Relaxed structures from a DFT study of the gas-phase oxidative addition RhCp + CH3CH2I → Rh(C2H5)CpI

They can include metastable forms and fragments. Learned potentials proposed many of the starting structures.

A free molecule (5 C, 5 H and 1 Rh atoms, triplet), relaxed in ωB97X-D3(BJ):
11
pbc="F F F"
Rh -0.69 -0.668 1.454
C 1.133 -0.447 0.148
H 2.109 -0.884 0.36
C 0.091 -1.052 -0.624
H 0.133 -2.032 -1.099
C -0.992 -0.121 -0.712
H -1.919 -0.268 -1.266
C -0.62 1.059 0.006
H -1.213 1.97 0.092
C 0.693 0.858 0.538
H 1.274 1.586 1.104

A free molecule (5 C, 5 H and 1 Rh atoms, singlet), relaxed in ωB97X-D3(BJ):
11
pbc="F F F"
Rh -0.705 -1.159 1.073
C -0.414 1.013 0.558
H -0.828 1.849 1.122
C 0.873 0.419 0.758
H 1.611 0.725 1.498
C 1.041 -0.612 -0.221
H 1.93 -1.227 -0.358
C -0.142 -0.654 -1.027
H -0.309 -1.304 -1.886
C -1.042 0.35 -0.545
H -2.013 0.598 -0.972

A free molecule (7 C, 10 H, 1 I and 1 Rh atoms, singlet), relaxed in ωB97X-D3(BJ):
19
pbc="F F F"
Rh 0.272 0.287 0.146
C -0.65 -0.003 1.929
H -0.779 0.894 2.541
H -1.563 -0.604 1.844
C 0.613 -0.759 2.125
H 1.278 -0.353 2.899
H 1.368 -0.625 1.197
H 0.514 -1.851 2.188
C -1.411 0.065 -1.223
H -2.443 0.081 -0.873
C -0.574 -1.083 -1.339
H -0.87 -2.115 -1.149
C 0.703 -0.655 -1.872
H 1.553 -1.304 -2.083
C 0.679 0.739 -2.006
H 1.501 1.378 -2.324
C -0.622 1.207 -1.553
H -0.949 2.245 -1.534
I 1.382 2.456 1.086

The reactants' complex (7 C, 10 H, 1 I and 1 Rh atoms, triplet), relaxed in ωB97X-D3(BJ):
19
pbc="F F F"
Rh 0.233 0.425 -0.154
C 1.66 1.853 -1.278
H 2.747 1.764 -1.287
C 0.765 1.258 -2.216
H 1.046 0.64 -3.068
C -0.565 1.637 -1.857
H -1.474 1.378 -2.401
C -0.487 2.471 -0.695
H -1.326 2.959 -0.199
C 0.891 2.606 -0.342
H 1.285 3.194 0.487
C -1.351 -2.582 1.297
H -1.233 -3.027 0.298
H -1.71 -1.548 1.166
H -2.124 -3.149 1.843
C -0.049 -2.611 2.075
H 0.363 -3.623 2.177
H -0.143 -2.16 3.07
I 1.473 -1.484 1.083
